Relaxed structures from a DFT study of Al(N(CH3)2)Cl adsorbed on Al-terminated θ-CuAl2(001)

They can include metastable forms and reference structures, such as a clean host or a free molecule. Learned potentials proposed many of the starting structures, and made any amorphous part.

A slab (Al65C2ClCu24H6N), relaxed in rev-vdW-DF2 with the first 48 atoms held:
99
Lattice="12.0884 0 0 0 12.0884 0 0 0 25" pbc="T T F"
Al 3.979 0.957 6
Al 10.023 0.957 6
Al 0.957 2.065 6
Al 7.001 2.065 6
Al 5.088 3.979 6
Al 11.132 3.979 6
Al 2.065 5.088 6
Al 8.11 5.088 6
Al 3.979 7.001 6
Al 10.023 7.001 6
Al 0.957 8.11 6
Al 7.001 8.11 6
Al 5.088 10.023 6
Al 11.132 10.023 6
Al 2.065 11.132 6
Al 8.11 11.132 6
Cu 0 0 7.218
Cu 6.044 0 7.218
Cu 3.022 3.022 7.218
Cu 9.066 3.022 7.218
Cu 0 6.044 7.218
Cu 6.044 6.044 7.218
Cu 3.022 9.066 7.218
Cu 9.066 9.066 7.218
Al 2.065 0.957 8.435
Al 8.11 0.957 8.435
Al 5.088 2.065 8.435
Al 11.132 2.065 8.435
Al 0.957 3.979 8.435
Al 7.001 3.979 8.435
Al 3.979 5.088 8.435
Al 10.023 5.088 8.435
Al 2.065 7.001 8.435
Al 8.11 7.001 8.435
Al 5.088 8.11 8.435
Al 11.132 8.11 8.435
Al 0.957 10.023 8.435
Al 7.001 10.023 8.435
Al 3.979 11.132 8.435
Al 10.023 11.132 8.435
Cu 0 0 9.653
Cu 6.044 0 9.653
Cu 3.022 3.022 9.653
Cu 9.066 3.022 9.653
Cu 0 6.044 9.653
Cu 6.044 6.044 9.653
Cu 3.022 9.066 9.653
Cu 9.066 9.066 9.653
Al 3.946 0.941 10.794
Al 0.94 2.071 10.775
Al 5.116 3.934 10.768
Al 11.137 3.954 10.825
Al 2.085 5.099 10.804
Al 8.128 5.09 10.824
Al 3.97 6.997 10.817
Al 10.013 6.987 10.79
Al 0.947 8.113 10.819
Al 6.988 8.126 10.802
Al 5.086 10.007 10.833
Al 11.14 10.009 10.805
Al 2.049 11.144 10.829
Al 8.13 11.171 10.787
Al 10.018 1.009 10.933
Al 7.039 2.025 10.884
Cu 3.046 3.019 12.086
Cu 0.023 6.025 12.119
Cu 6.048 6.061 12.11
Cu 9.068 9.047 12.089
Cu 3.017 9.071 12.138
Cu 5.968 12.049 12.106
Cu 9.094 3.03 12.244
Cu 12.05 12.081 12.151
Al 0.932 3.884 13.004
Al 9.913 11.152 13.013
Al 5.065 2.032 13.115
Al 6.835 3.952 13.054
Al 3.982 5.089 13.093
Al 9.991 5.199 13.087
Al 2.128 6.947 13.095
Al 8.112 7.013 13.112
Al 11.125 8.085 13.114
Al 5.141 8.163 13.096
Al 0.887 9.948 13.096
Al 7.012 10.005 13.11
Al 3.821 11.23 13.08
Al 1.986 1.041 13.159
Al 7.883 0.78 13.322
Al 11.234 2.003 13.384
Al 8.813 2.667 14.746
N 10.61 2.119 15.308
H 11.285 4.136 15.536
H 10.092 0.075 15.614
C 10.68 0.867 16.1
C 11.328 3.173 16.068
H 11.727 0.527 16.187
H 0.301 2.9 16.201
Cl 8.018 3.998 16.262
H 10.278 1.029 17.114
H 10.861 3.309 17.057

A slab (Al65C2ClCu24H6N), relaxed in rev-vdW-DF2 with the first 48 atoms held:
99
Lattice="12.0884 0 0 0 12.0884 0 0 0 25" pbc="T T F"
Al 3.979 0.957 6
Al 10.023 0.957 6
Al 0.957 2.065 6
Al 7.001 2.065 6
Al 5.088 3.979 6
Al 11.132 3.979 6
Al 2.065 5.088 6
Al 8.11 5.088 6
Al 3.979 7.001 6
Al 10.023 7.001 6
Al 0.957 8.11 6
Al 7.001 8.11 6
Al 5.088 10.023 6
Al 11.132 10.023 6
Al 2.065 11.132 6
Al 8.11 11.132 6
Cu 0 0 7.218
Cu 6.044 0 7.218
Cu 3.022 3.022 7.218
Cu 9.066 3.022 7.218
Cu 0 6.044 7.218
Cu 6.044 6.044 7.218
Cu 3.022 9.066 7.218
Cu 9.066 9.066 7.218
Al 2.065 0.957 8.435
Al 8.11 0.957 8.435
Al 5.088 2.065 8.435
Al 11.132 2.065 8.435
Al 0.957 3.979 8.435
Al 7.001 3.979 8.435
Al 3.979 5.088 8.435
Al 10.023 5.088 8.435
Al 2.065 7.001 8.435
Al 8.11 7.001 8.435
Al 5.088 8.11 8.435
Al 11.132 8.11 8.435
Al 0.957 10.023 8.435
Al 7.001 10.023 8.435
Al 3.979 11.132 8.435
Al 10.023 11.132 8.435
Cu 0 0 9.653
Cu 6.044 0 9.653
Cu 3.022 3.022 9.653
Cu 9.066 3.022 9.653
Cu 0 6.044 9.653
Cu 6.044 6.044 9.653
Cu 3.022 9.066 9.653
Cu 9.066 9.066 9.653
Al 3.974 0.96 10.825
Al 10.031 0.969 10.84
Al 0.933 2.109 10.784
Al 7.008 2.082 10.816
Al 5.112 3.967 10.807
Al 2.064 5.086 10.809
Al 8.142 5.095 10.813
Al 3.974 6.985 10.802
Al 10.028 6.977 10.824
Al 0.93 8.129 10.802
Al 7.005 8.11 10.833
Al 5.109 10.01 10.815
Al 11.136 10.019 10.815
Al 2.078 11.151 10.812
Al 8.132 11.155 10.807
Al 11.12 4.014 10.909
Cu 0.002 0.004 12.113
Cu 6.054 0.012 12.123
Cu 3.016 3.041 12.139
Cu 9.094 3.036 12.115
Cu 6.077 6.049 12.125
Cu 3.027 9.091 12.117
Cu 9.061 9.071 12.12
Cu 0.015 6.029 12.154
Al 2.143 7.006 13.029
Al 2.09 0.934 13.074
Al 8.149 0.951 13.117
Al 5.15 2.121 13.093
Al 11.324 2.171 13.052
Al 7.029 3.967 13.127
Al 4.01 5.13 13.079
Al 8.23 6.907 13.062
Al 5.118 8.144 13.101
Al 11.14 8.13 13.112
Al 0.911 9.986 13.092
Al 6.969 10.003 13.1
Al 3.955 11.182 13.1
Al 9.99 11.17 13.107
Al 1.263 4.26 13.422
Al 10.086 5.038 13.426
Al 11.281 3.673 15.265
N 1.061 4.29 15.41
H 1.877 2.335 15.638
H 0.482 6.33 15.602
H 3.007 3.664 16.033
C 1.956 3.332 16.101
C 1.141 5.601 16.099
H 2.174 5.989 16.08
Cl 10.717 2.808 17.146
H 1.675 3.24 17.162
H 0.825 5.497 17.151

A slab (Al65C2ClCu24H6N), relaxed in rev-vdW-DF2 with the first 48 atoms held:
99
Lattice="12.0884 0 0 0 12.0884 0 0 0 25" pbc="T T F"
Al 3.979 0.957 6
Al 10.023 0.957 6
Al 0.957 2.065 6
Al 7.001 2.065 6
Al 5.088 3.979 6
Al 11.132 3.979 6
Al 2.065 5.088 6
Al 8.11 5.088 6
Al 3.979 7.001 6
Al 10.023 7.001 6
Al 0.957 8.11 6
Al 7.001 8.11 6
Al 5.088 10.023 6
Al 11.132 10.023 6
Al 2.065 11.132 6
Al 8.11 11.132 6
Cu 0 0 7.218
Cu 6.044 0 7.218
Cu 3.022 3.022 7.218
Cu 9.066 3.022 7.218
Cu 0 6.044 7.218
Cu 6.044 6.044 7.218
Cu 3.022 9.066 7.218
Cu 9.066 9.066 7.218
Al 2.065 0.957 8.435
Al 8.11 0.957 8.435
Al 5.088 2.065 8.435
Al 11.132 2.065 8.435
Al 0.957 3.979 8.435
Al 7.001 3.979 8.435
Al 3.979 5.088 8.435
Al 10.023 5.088 8.435
Al 2.065 7.001 8.435
Al 8.11 7.001 8.435
Al 5.088 8.11 8.435
Al 11.132 8.11 8.435
Al 0.957 10.023 8.435
Al 7.001 10.023 8.435
Al 3.979 11.132 8.435
Al 10.023 11.132 8.435
Cu 0 0 9.653
Cu 6.044 0 9.653
Cu 3.022 3.022 9.653
Cu 9.066 3.022 9.653
Cu 0 6.044 9.653
Cu 6.044 6.044 9.653
Cu 3.022 9.066 9.653
Cu 9.066 9.066 9.653
Al 3.956 0.934 10.808
Al 10.007 0.941 10.794
Al 0.91 2.1 10.802
Al 6.988 2.07 10.825
Al 5.092 3.967 10.825
Al 11.086 4.022 10.845
Al 2.063 5.107 10.805
Al 3.963 6.985 10.793
Al 0.931 8.115 10.807
Al 7.045 8.063 10.846
Al 5.122 9.976 10.802
Al 11.137 9.997 10.807
Al 2.063 11.13 10.84
Al 8.13 11.128 10.805
Al 8.143 5.121 10.868
Al 10.023 7 10.941
Cu 3.004 3.024 12.116
Cu 9.043 3.013 12.119
Cu 6.036 6.022 12.12
Cu 3.015 9.075 12.116
Cu 0.009 12.082 12.116
Cu 6.046 12.071 12.116
Cu 12.054 6.067 12.154
Cu 9.088 9.031 12.154
Al 2.099 0.927 13.094
Al 8.149 0.889 13.1
Al 11.137 2.028 13.102
Al 5.082 2.06 13.111
Al 0.937 3.935 13.083
Al 6.929 3.908 13.098
Al 3.915 5.124 13.102
Al 2.073 6.999 13.099
Al 5.049 8.115 13.102
Al 0.832 9.899 13.057
Al 6.956 10.004 13.084
Al 10.025 11.135 13.101
Al 3.95 11.165 13.094
Al 10.324 4.688 13.433
Al 7.707 7.306 13.437
Al 11.073 8.053 13.426
Al 9.298 6.276 15.206
N 10.687 7.662 15.35
H 0.18 6.25 15.566
H 9.282 9.247 15.576
C 11.887 7.155 16.064
H 0.597 7.919 16.072
C 10.186 8.86 16.07
H 10.954 9.655 16.08
H 11.63 6.901 17.105
H 9.934 8.6 17.111
Cl 8.728 5.703 17.199

A slab (Al65C2ClCu24H6N), relaxed in rev-vdW-DF2 with the first 48 atoms held:
99
Lattice="12.0884 0 0 0 12.0884 0 0 0 25" pbc="T T F"
Al 3.979 0.957 6
Al 10.023 0.957 6
Al 0.957 2.065 6
Al 7.001 2.065 6
Al 5.088 3.979 6
Al 11.132 3.979 6
Al 2.065 5.088 6
Al 8.11 5.088 6
Al 3.979 7.001 6
Al 10.023 7.001 6
Al 0.957 8.11 6
Al 7.001 8.11 6
Al 5.088 10.023 6
Al 11.132 10.023 6
Al 2.065 11.132 6
Al 8.11 11.132 6
Cu 0 0 7.218
Cu 6.044 0 7.218
Cu 3.022 3.022 7.218
Cu 9.066 3.022 7.218
Cu 0 6.044 7.218
Cu 6.044 6.044 7.218
Cu 3.022 9.066 7.218
Cu 9.066 9.066 7.218
Al 2.065 0.957 8.435
Al 8.11 0.957 8.435
Al 5.088 2.065 8.435
Al 11.132 2.065 8.435
Al 0.957 3.979 8.435
Al 7.001 3.979 8.435
Al 3.979 5.088 8.435
Al 10.023 5.088 8.435
Al 2.065 7.001 8.435
Al 8.11 7.001 8.435
Al 5.088 8.11 8.435
Al 11.132 8.11 8.435
Al 0.957 10.023 8.435
Al 7.001 10.023 8.435
Al 3.979 11.132 8.435
Al 10.023 11.132 8.435
Cu 0 0 9.653
Cu 6.044 0 9.653
Cu 3.022 3.022 9.653
Cu 9.066 3.022 9.653
Cu 0 6.044 9.653
Cu 6.044 6.044 9.653
Cu 3.022 9.066 9.653
Cu 9.066 9.066 9.653
Al 9.98 0.909 10.782
Al 3.966 0.96 10.826
Al 0.94 2.075 10.815
Al 6.991 2.081 10.805
Al 5.089 3.978 10.827
Al 11.133 3.972 10.815
Al 2.042 5.104 10.831
Al 8.124 5.114 10.768
Al 3.939 6.992 10.8
Al 0.928 8.123 10.769
Al 5.12 10.015 10.791
Al 11.106 9.997 10.837
Al 2.082 11.152 10.802
Al 10.027 7.013 10.857
Al 7.012 8.114 10.861
Al 8.1 11.069 10.913
Cu 6.033 0.043 12.127
Cu 3.009 3.035 12.138
Cu 9.058 2.996 12.094
Cu 5.974 6.061 12.111
Cu 3.021 9.079 12.085
Cu 12.081 12.07 12.113
Cu 12.035 6.054 12.16
Cu 9.054 8.958 12.217
Al 9.9 5.115 13.024
Al 5.124 8.225 13.026
Al 0.895 9.925 12.988
Al 2.102 0.908 13.093
Al 8.155 0.929 13.07
Al 11.118 2.043 13.101
Al 5.15 2.174 13.089
Al 0.876 3.912 13.091
Al 7.023 4.021 13.114
Al 3.837 5.196 13.079
Al 1.986 7.079 13.142
Al 3.965 11.147 13.104
Al 10.023 11.156 13.199
Al 7.963 6.859 13.253
Al 6.924 10.175 13.333
Al 11.167 8.058 13.396
Al 8.912 9.122 14.757
N 10.625 8.272 15.349
H 10.057 6.227 15.59
Cl 7.545 7.373 15.6
H 11.46 10.222 15.624
C 10.649 6.995 16.103
C 11.461 9.235 16.109
H 11.691 6.636 16.188
H 0.418 8.881 16.169
H 10.239 7.129 17.118
H 11.068 9.35 17.134
